Relaxed structures from a DFT study of these cases:
- the reaction Si(nPr)Cl3 → SiC3H7* + Cl* + Cl* + Cl* (Si(nPr)Cl3 = trichloro(propyl)silane) on bare W(110)
- the reaction Si(nPr)Cl3 → SiC3H7Cl* + Cl* + Cl* (in which further bonds part too; Si(nPr)Cl3 = trichloro(propyl)silane) on bare W(110)
- trichloro(propyl)silane adsorbed on bare W(110)

They can include metastable forms and reference structures, such as a clean host or a free molecule. Learned potentials proposed many of the starting structures, and made any amorphous part.

A slab (C3Cl3H7SiW64), relaxed in r2SCAN+rVV10 with the first 32 atoms held:
78
Lattice="10.9511 0 0 -3.6504 10.3248 0 0 0 27.5" pbc="T T F"
W 0.913 1.291 6
W 3.65 1.291 6
W 6.388 1.291 6
W 9.126 1.291 6
W 0 3.872 6
W 2.738 3.872 6
W 5.476 3.872 6
W 8.213 3.872 6
W -0.913 6.453 6
W 1.825 6.453 6
W 4.563 6.453 6
W 7.301 6.453 6
W -1.825 9.034 6
W 0.913 9.034 6
W 3.65 9.034 6
W 6.388 9.034 6
W 0 0 8.235
W 2.738 0 8.235
W 5.476 0 8.235
W 8.213 0 8.235
W -0.913 2.581 8.235
W 1.825 2.581 8.235
W 4.563 2.581 8.235
W 7.301 2.581 8.235
W -1.825 5.162 8.235
W 0.913 5.162 8.235
W 3.65 5.162 8.235
W 6.388 5.162 8.235
W -2.738 7.744 8.235
W 0 7.744 8.235
W 2.738 7.744 8.235
W 5.476 7.744 8.235
W 0.913 1.291 10.48
W 3.645 1.295 10.481
W 6.389 1.29 10.472
W 9.125 1.292 10.478
W 0.005 3.867 10.479
W 2.736 3.873 10.484
W 5.47 3.875 10.48
W 8.215 3.872 10.471
W 1.832 6.449 10.48
W -0.913 6.454 10.47
W 4.562 6.453 10.48
W 7.301 6.452 10.477
W -1.825 9.034 10.476
W 0.913 9.034 10.472
W 3.649 9.035 10.479
W 6.387 9.035 10.482
W 8.21 0.001 12.644
W 4.584 2.565 12.613
W 7.301 2.583 12.642
W 10.022 2.576 12.629
W -1.823 5.162 12.637
W 0.9 5.173 12.617
W 6.408 5.169 12.624
W -2.735 7.742 12.64
W -0.003 7.747 12.638
W 2.738 7.757 12.631
W 5.481 7.751 12.639
W -0.916 10.308 12.627
W 1.823 10.322 12.643
W 7.295 10.316 12.639
W 1.821 2.579 12.703
W 3.651 5.169 12.704
H 0.356 5.362 15.226
Cl 1.866 2.425 15.44
Cl 3.953 5.063 15.4
H -0.604 7.706 15.628
H 1.866 7.257 15.786
C 0.825 5.424 16.223
Si 2.256 4.274 16.305
C 1.176 6.88 16.551
C -0.069 7.756 16.583
H 0.189 8.801 16.762
H 0.076 5.028 16.921
H -0.761 7.432 17.364
H 1.704 6.939 17.507
Cl 2.798 3.893 18.231

A slab (C3Cl3H7SiW64), relaxed in r2SCAN+rVV10 with the first 32 atoms held:
78
Lattice="10.9511 0 0 -3.6504 10.3248 0 0 0 27.5" pbc="T T F"
W 0.913 1.291 6
W 3.65 1.291 6
W 6.388 1.291 6
W 9.126 1.291 6
W 0 3.872 6
W 2.738 3.872 6
W 5.476 3.872 6
W 8.213 3.872 6
W -0.913 6.453 6
W 1.825 6.453 6
W 4.563 6.453 6
W 7.301 6.453 6
W -1.825 9.034 6
W 0.913 9.034 6
W 3.65 9.034 6
W 6.388 9.034 6
W 0 0 8.235
W 2.738 0 8.235
W 5.476 0 8.235
W 8.213 0 8.235
W -0.913 2.581 8.235
W 1.825 2.581 8.235
W 4.563 2.581 8.235
W 7.301 2.581 8.235
W -1.825 5.162 8.235
W 0.913 5.162 8.235
W 3.65 5.162 8.235
W 6.388 5.162 8.235
W -2.738 7.744 8.235
W 0 7.744 8.235
W 2.738 7.744 8.235
W 5.476 7.744 8.235
W 0.908 1.286 10.482
W 3.65 1.296 10.476
W 6.383 1.281 10.457
W 9.119 1.289 10.481
W -0.017 3.863 10.456
W 2.72 3.875 10.471
W 5.463 3.865 10.491
W 8.203 3.873 10.482
W 4.576 6.447 10.515
W -0.894 6.458 10.453
W 1.834 6.452 10.488
W 7.304 6.452 10.48
W -1.818 9.036 10.475
W 0.915 9.035 10.474
W 3.663 9.032 10.473
W 6.391 9.028 10.475
W -0.001 0.01 12.632
W 2.756 0.005 12.647
W 5.478 0.007 12.63
W 8.213 0.013 12.617
W -0.854 2.553 12.632
W 1.833 2.581 12.626
W -1.784 5.181 12.645
W -2.729 7.754 12.616
W -0.046 7.777 12.63
W 2.7 7.796 12.642
W 7.297 2.54 12.658
W 4.557 2.58 12.652
W 0.866 5.143 12.65
W 3.643 5.126 12.728
W 6.417 5.188 12.73
W 5.514 7.752 12.741
Cl 7.908 4.124 14.549
Cl 2.083 6.132 14.565
Si 5.105 5.737 14.711
Cl 5.019 7.881 15.318
H 5.585 2.948 15.783
H 3.861 3.239 15.813
C 4.791 3.435 16.362
C 5.034 4.944 16.417
H 5.965 5.175 16.947
H 4.23 5.443 16.972
H 4.541 1.725 17.67
C 4.712 2.8 17.745
H 5.638 2.958 18.302
H 3.895 3.233 18.326

A slab (C3Cl3H7SiW64), relaxed in r2SCAN+rVV10 with the first 32 atoms held:
78
Lattice="10.9511 0 0 -3.6504 10.3248 0 0 0 27.5" pbc="T T F"
W 0.913 1.291 6
W 3.65 1.291 6
W 6.388 1.291 6
W 9.126 1.291 6
W 0 3.872 6
W 2.738 3.872 6
W 5.476 3.872 6
W 8.213 3.872 6
W -0.913 6.453 6
W 1.825 6.453 6
W 4.563 6.453 6
W 7.301 6.453 6
W -1.825 9.034 6
W 0.913 9.034 6
W 3.65 9.034 6
W 6.388 9.034 6
W 0 0 8.235
W 2.738 0 8.235
W 5.476 0 8.235
W 8.213 0 8.235
W -0.913 2.581 8.235
W 1.825 2.581 8.235
W 4.563 2.581 8.235
W 7.301 2.581 8.235
W -1.825 5.162 8.235
W 0.913 5.162 8.235
W 3.65 5.162 8.235
W 6.388 5.162 8.235
W -2.738 7.744 8.235
W 0 7.744 8.235
W 2.738 7.744 8.235
W 5.476 7.744 8.235
W 0.919 1.288 10.477
W 3.656 1.282 10.486
W 6.389 1.289 10.479
W 9.127 1.29 10.472
W 0 3.871 10.476
W 2.737 3.871 10.473
W 5.474 3.872 10.477
W 8.213 3.871 10.482
W -0.911 6.452 10.475
W 1.827 6.453 10.472
W 4.565 6.453 10.476
W 7.301 6.454 10.481
W -1.825 9.036 10.477
W 0.907 9.041 10.486
W 3.643 9.037 10.48
W 6.386 9.034 10.472
W 8.229 0.007 12.627
W -0.906 2.582 12.644
W 1.826 2.598 12.626
W 4.569 2.608 12.62
W 7.314 2.595 12.629
W -1.823 5.161 12.649
W 0.912 5.158 12.636
W 3.652 5.165 12.639
W -0.009 7.722 12.624
W 2.739 7.728 12.627
W 5.472 7.743 12.643
W 8.202 7.733 12.631
W 7.283 10.32 12.622
W 5.492 0.01 12.7
W 6.389 5.167 12.65
W -0.925 10.314 12.693
H -0.015 7.527 15.281
Cl 2.421 0.136 15.435
Cl 5.727 0.236 15.421
H 2.501 7.573 15.422
H 1.791 6.111 16.053
C 0.504 7.811 16.213
C 1.899 7.181 16.256
Si 0.452 9.65 16.341
H -0.124 7.426 17.027
H 3.595 6.865 17.554
C 2.645 7.399 17.564
H 2.864 8.455 17.737
Cl 0.428 10.32 18.264
H 2.061 7.038 18.415

A slab (C3Cl3H7SiW64), relaxed in r2SCAN+rVV10 with the first 32 atoms held:
78
Lattice="10.9511 0 0 -3.6504 10.3248 0 0 0 27.5" pbc="T T F"
W 0.913 1.291 6
W 3.65 1.291 6
W 6.388 1.291 6
W 9.126 1.291 6
W 0 3.872 6
W 2.738 3.872 6
W 5.476 3.872 6
W 8.213 3.872 6
W -0.913 6.453 6
W 1.825 6.453 6
W 4.563 6.453 6
W 7.301 6.453 6
W -1.825 9.034 6
W 0.913 9.034 6
W 3.65 9.034 6
W 6.388 9.034 6
W 0 0 8.235
W 2.738 0 8.235
W 5.476 0 8.235
W 8.213 0 8.235
W -0.913 2.581 8.235
W 1.825 2.581 8.235
W 4.563 2.581 8.235
W 7.301 2.581 8.235
W -1.825 5.162 8.235
W 0.913 5.162 8.235
W 3.65 5.162 8.235
W 6.388 5.162 8.235
W -2.738 7.744 8.235
W 0 7.744 8.235
W 2.738 7.744 8.235
W 5.476 7.744 8.235
W 0.913 1.285 10.475
W 3.654 1.295 10.481
W 6.395 1.291 10.481
W 9.132 1.3 10.456
W -0.002 3.871 10.474
W 2.73 3.87 10.475
W 5.472 3.878 10.475
W 8.199 3.874 10.471
W 1.807 6.448 10.454
W -0.922 6.455 10.489
W 4.56 6.453 10.48
W 7.289 6.458 10.516
W -1.807 9.031 10.471
W 0.93 9.044 10.455
W 3.661 9.033 10.482
W 6.402 9.04 10.493
W 2.728 0 12.627
W 5.415 0.029 12.632
W 1.806 2.577 12.644
W 4.564 2.572 12.632
W 7.3 2.566 12.615
W 10.035 2.572 12.628
W -1.79 5.106 12.639
W 0.96 5.129 12.632
W 3.643 5.152 12.616
W 2.699 7.729 12.644
W 0.048 7.766 12.648
W -3.646 10.324 12.649
W 8.215 0.039 12.658
W 6.35 5.156 12.745
W 5.449 7.713 12.73
W -2.727 7.778 12.737
Cl 3.969 8.783 14.547
Cl -1.136 6.734 14.559
Si 6.777 7.176 14.718
Cl 6.872 5.02 15.309
H 6.569 9.916 15.558
H -1.924 9.351 15.749
C 6.719 7.931 16.445
C 6.98 9.444 16.464
H 1.321 0.537 16.558
C -2.491 9.782 16.579
H 5.732 7.684 16.852
H 7.449 7.404 17.069
H 6.433 9.894 17.297
H -2.075 9.391 17.511

A slab (C3Cl3H7SiW64), relaxed in r2SCAN+rVV10 with the first 32 atoms held:
78
Lattice="10.9511 0 0 -3.6504 10.3248 0 0 0 27.5" pbc="T T F"
W 0.913 1.291 6
W 3.65 1.291 6
W 6.388 1.291 6
W 9.126 1.291 6
W 0 3.872 6
W 2.738 3.872 6
W 5.476 3.872 6
W 8.213 3.872 6
W -0.913 6.453 6
W 1.825 6.453 6
W 4.563 6.453 6
W 7.301 6.453 6
W -1.825 9.034 6
W 0.913 9.034 6
W 3.65 9.034 6
W 6.388 9.034 6
W 0 0 8.235
W 2.738 0 8.235
W 5.476 0 8.235
W 8.213 0 8.235
W -0.913 2.581 8.235
W 1.825 2.581 8.235
W 4.563 2.581 8.235
W 7.301 2.581 8.235
W -1.825 5.162 8.235
W 0.913 5.162 8.235
W 3.65 5.162 8.235
W 6.388 5.162 8.235
W -2.738 7.744 8.235
W 0 7.744 8.235
W 2.738 7.744 8.235
W 5.476 7.744 8.235
W 0.912 1.29 10.478
W 3.651 1.29 10.482
W 6.389 1.29 10.479
W 9.125 1.291 10.472
W 0.002 3.87 10.469
W 2.738 3.872 10.478
W 5.477 3.873 10.481
W 8.208 3.875 10.479
W 4.568 6.45 10.479
W -0.917 6.457 10.479
W 1.825 6.454 10.472
W 7.302 6.452 10.483
W -1.826 9.032 10.482
W 0.913 9.033 10.479
W 3.649 9.035 10.473
W 6.392 9.031 10.479
W 0.001 0.016 12.628
W 2.744 0.008 12.641
W 8.215 0 12.644
W 1.822 2.584 12.643
W 4.557 2.573 12.641
W 7.301 2.566 12.63
W 10.038 2.579 12.635
W -1.81 5.152 12.618
W 0.915 5.164 12.635
W 3.635 5.157 12.628
W 0.015 7.749 12.63
W 2.738 7.743 12.644
W 5.457 7.757 12.612
W 1.827 10.324 12.645
W 6.389 5.161 12.693
W -2.737 7.743 12.692
Cl 6.2 5.16 15.483
Cl 8.149 7.922 15.485
H 9.144 4.122 15.55
H -0.792 5.55 15.593
H 0.552 3.511 15.987
C -1.203 4.749 16.22
Si 7.449 6.346 16.642
C -0.063 3.92 16.792
C 8.851 5.354 17.304
H -0.443 3.084 17.384
H 0.581 4.528 17.433
H 8.419 4.57 17.938
H -1.524 6.01 17.968
Cl 6.306 7.15 18.119

A slab (C3Cl3H7SiW64), relaxed in r2SCAN+rVV10 with the first 32 atoms held:
78
Lattice="10.9511 0 0 -3.6504 10.3248 0 0 0 27.5" pbc="T T F"
W 0.913 1.291 6
W 3.65 1.291 6
W 6.388 1.291 6
W 9.126 1.291 6
W 0 3.872 6
W 2.738 3.872 6
W 5.476 3.872 6
W 8.213 3.872 6
W -0.913 6.453 6
W 1.825 6.453 6
W 4.563 6.453 6
W 7.301 6.453 6
W -1.825 9.034 6
W 0.913 9.034 6
W 3.65 9.034 6
W 6.388 9.034 6
W 0 0 8.235
W 2.738 0 8.235
W 5.476 0 8.235
W 8.213 0 8.235
W -0.913 2.581 8.235
W 1.825 2.581 8.235
W 4.563 2.581 8.235
W 7.301 2.581 8.235
W -1.825 5.162 8.235
W 0.913 5.162 8.235
W 3.65 5.162 8.235
W 6.388 5.162 8.235
W -2.738 7.744 8.235
W 0 7.744 8.235
W 2.738 7.744 8.235
W 5.476 7.744 8.235
W 3.671 1.309 10.443
W 0.92 1.291 10.475
W 6.398 1.29 10.488
W 9.137 1.283 10.479
W 0 3.86 10.457
W 2.732 3.879 10.479
W 5.482 3.857 10.475
W 8.221 3.869 10.464
W 7.288 6.438 10.462
W -0.912 6.456 10.498
W 1.81 6.465 10.49
W 4.555 6.453 10.48
W -1.813 9.032 10.478
W 0.92 9.023 10.481
W 3.662 9.039 10.46
W 6.4 9.023 10.496
W 2.785 0.058 12.615
W -0.896 2.554 12.632
W 1.828 2.592 12.636
W 4.521 2.61 12.645
W -1.788 5.097 12.617
W 3.688 5.12 12.617
W 6.41 5.145 12.643
W 1.873 10.321 12.644
W 4.644 10.282 12.632
W 7.346 2.592 12.676
W 0.9 5.146 12.677
W 8.194 7.658 12.711
W 2.741 7.766 12.667
W 5.4 7.762 12.668
W -3.603 10.323 12.705
W -0.084 7.775 12.757
Si -1.751 9.08 14.47
Cl 5.833 1.693 14.564
Cl 1.355 6.796 14.577
Cl 6.627 6.772 14.58
H 2.576 1.428 15.726
H 0.317 0.462 16.294
C -1.925 9.144 16.348
H -2.605 8.334 16.631
C 2.254 1.279 16.762
H -0.95 8.91 16.791
C 1.213 0.174 16.857
H 1.859 2.228 17.127
H 3.142 1.031 17.35
H 0.894 0.059 17.898

A slab (C3Cl3H7SiW64), relaxed in r2SCAN+rVV10 with the first 32 atoms held:
78
Lattice="10.9511 0 0 -3.6504 10.3248 0 0 0 27.5" pbc="T T F"
W 0.913 1.291 6
W 3.65 1.291 6
W 6.388 1.291 6
W 9.126 1.291 6
W 0 3.872 6
W 2.738 3.872 6
W 5.476 3.872 6
W 8.213 3.872 6
W -0.913 6.453 6
W 1.825 6.453 6
W 4.563 6.453 6
W 7.301 6.453 6
W -1.825 9.034 6
W 0.913 9.034 6
W 3.65 9.034 6
W 6.388 9.034 6
W 0 0 8.235
W 2.738 0 8.235
W 5.476 0 8.235
W 8.213 0 8.235
W -0.913 2.581 8.235
W 1.825 2.581 8.235
W 4.563 2.581 8.235
W 7.301 2.581 8.235
W -1.825 5.162 8.235
W 0.913 5.162 8.235
W 3.65 5.162 8.235
W 6.388 5.162 8.235
W -2.738 7.744 8.235
W 0 7.744 8.235
W 2.738 7.744 8.235
W 5.476 7.744 8.235
W 0.915 1.293 10.475
W 3.657 1.272 10.472
W 6.386 1.291 10.489
W 9.127 1.295 10.48
W 2.732 3.847 10.468
W 0.003 3.863 10.469
W 5.483 3.875 10.499
W 8.21 3.886 10.478
W -0.905 6.447 10.489
W 1.824 6.449 10.492
W 4.578 6.467 10.454
W 7.302 6.456 10.474
W -1.828 9.03 10.475
W 0.914 9.012 10.467
W 3.655 9.04 10.466
W 6.39 9.044 10.475
W 0.008 0.011 12.641
W 2.744 0.003 12.624
W -0.905 2.585 12.635
W 7.36 2.562 12.65
W 3.666 5.181 12.623
W 9.121 5.159 12.617
W -2.732 7.737 12.631
W 5.461 7.729 12.612
W 1.831 10.299 12.64
W 4.614 10.283 12.64
W 1.837 2.595 12.66
W 4.525 2.554 12.717
W 0.928 5.139 12.697
W 2.761 7.742 12.677
W -0.058 7.789 12.657
W 6.39 5.172 12.758
Cl 6.005 1.516 14.546
Cl 1.212 6.908 14.577
Si 4.133 4.158 14.728
Cl 6.241 4.809 15.332
H 1.929 2.413 15.455
H 1.324 3.991 15.922
C 1.973 3.174 16.253
C 3.408 3.68 16.395
H 4.051 2.904 16.826
H 3.458 4.543 17.067
H 0.402 2.212 17.396
C 1.426 2.562 17.536
H 2.034 1.712 17.852
H 1.426 3.294 18.347

A slab (C3Cl3H7SiW64), relaxed in r2SCAN+rVV10 with the first 32 atoms held:
78
Lattice="10.9511 0 0 -3.6504 10.3248 0 0 0 27.5" pbc="T T F"
W 0.913 1.291 6
W 3.65 1.291 6
W 6.388 1.291 6
W 9.126 1.291 6
W 0 3.872 6
W 2.738 3.872 6
W 5.476 3.872 6
W 8.213 3.872 6
W -0.913 6.453 6
W 1.825 6.453 6
W 4.563 6.453 6
W 7.301 6.453 6
W -1.825 9.034 6
W 0.913 9.034 6
W 3.65 9.034 6
W 6.388 9.034 6
W 0 0 8.235
W 2.738 0 8.235
W 5.476 0 8.235
W 8.213 0 8.235
W -0.913 2.581 8.235
W 1.825 2.581 8.235
W 4.563 2.581 8.235
W 7.301 2.581 8.235
W -1.825 5.162 8.235
W 0.913 5.162 8.235
W 3.65 5.162 8.235
W 6.388 5.162 8.235
W -2.738 7.744 8.235
W 0 7.744 8.235
W 2.738 7.744 8.235
W 5.476 7.744 8.235
W 7.283 6.437 10.432
W 0.928 1.283 10.5
W 3.659 1.31 10.461
W 6.402 1.296 10.475
W 9.139 1.291 10.468
W 0.002 3.858 10.459
W 2.732 3.877 10.488
W 5.483 3.873 10.459
W 8.219 3.864 10.475
W -0.91 6.449 10.488
W 1.802 6.463 10.489
W 4.548 6.46 10.49
W -1.818 9.026 10.47
W 0.911 9.031 10.494
W 3.662 9.036 10.478
W 6.384 9.032 10.497
W 5.498 0.013 12.608
W 7.295 2.547 12.636
W -0.9 2.557 12.629
W 3.699 5.138 12.608
W 9.117 5.135 12.614
W 6.386 5.151 12.615
W 8.167 7.667 12.624
W 8.221 0.003 12.671
W 2.795 0.053 12.714
W 4.593 2.571 12.661
W 1.763 2.661 12.667
W 0.917 5.167 12.669
W 5.514 7.681 12.668
W 2.709 7.766 12.726
W -3.623 10.312 12.682
W -0.051 7.827 12.761
Si -1.845 8.94 14.469
Cl 3.095 1.834 14.58
Cl 1.248 6.766 14.617
Cl 4.309 8.654 14.594
H 10.484 0.236 15.47
C -1.92 9.033 16.352
H 7.016 8.266 16.494
C 10.561 0.092 16.558
H -1.404 8.14 16.721
H -1.339 9.899 16.686
C 7.598 9.104 16.894
H 9.545 0.131 16.955
H 0.166 0.946 16.953
H 7.624 8.973 17.981
